Relaxed surfaces of ZnMg2O3 (Immm)

Miller indices refer to the conventional cell with roughly a = 3.0 Å, b = 4.2 Å, c = 9.0 Å. A slab's termination, or an adsorbate's site, needn't be the most stable one. Unless it was free, the lattice is the bulk crystal's, which may come from another functional.

A (103) slab (10 Mg, 15 O and 5 Zn atoms), relaxed in r2SCAN:
30
Lattice="4.2227 0 0 -2.1114 6.3419 0 0 0 22.8254" pbc="T T F"
O 0 6.33 7.133
Mg 0 0.009 7.209
O 0 2.102 7.184
Zn 2.111 2.111 7.219
Mg 0 4.205 7.202
O 2.111 4.234 7.173
Mg 0 2.098 9.298
O 2.111 2.132 9.334
O 0 4.195 9.273
Mg 2.111 4.225 9.296
Zn 0 6.333 9.283
O 2.111 6.329 9.299
O 2.111 0.012 11.433
O 0 2.078 11.392
Mg 2.111 2.109 11.421
Zn 0 4.216 11.413
O 2.111 4.216 11.413
Mg 2.111 6.322 11.404
Zn 0 2.098 13.542
O 2.111 2.103 13.526
Mg 2.111 4.207 13.529
Mg 0 6.334 13.527
O 2.111 6.3 13.491
O 0 4.236 13.552
Mg 2.111 2.081 15.616
Mg 0 4.227 15.623
O 0 6.33 15.641
Zn 2.111 6.321 15.606
O 0 2.101 15.692
O 2.111 4.197 15.652

A (010) slab (10 Mg, 15 O and 5 Zn atoms), relaxed in r2SCAN:
30
Lattice="2.9917 0 0 0 8.9624 0 0 0 22.7655" pbc="T T F"
O 1.496 1.504 7.149
O 1.496 4.481 7.117
O 1.496 7.458 7.149
Zn 0 0 7.165
Mg 0 2.988 7.196
Mg 0 5.974 7.196
Zn 1.496 4.481 9.248
O 0 0 9.288
Mg 1.496 1.477 9.277
O 0 2.951 9.27
O 0 6.012 9.27
Mg 1.496 7.486 9.277
Zn 0 0 11.383
O 1.496 1.535 11.383
Mg 0 3.001 11.383
O 1.496 4.481 11.383
Mg 0 5.961 11.383
O 1.496 7.427 11.383
O 0 0 13.477
Mg 1.496 1.477 13.488
O 0 2.951 13.495
Zn 1.496 4.481 13.517
O 0 6.012 13.495
Mg 1.496 7.486 13.488
Zn 0 0 15.601
O 1.496 1.504 15.616
Mg 0 2.988 15.569
O 1.496 4.481 15.649
Mg 0 5.974 15.569
O 1.496 7.458 15.616
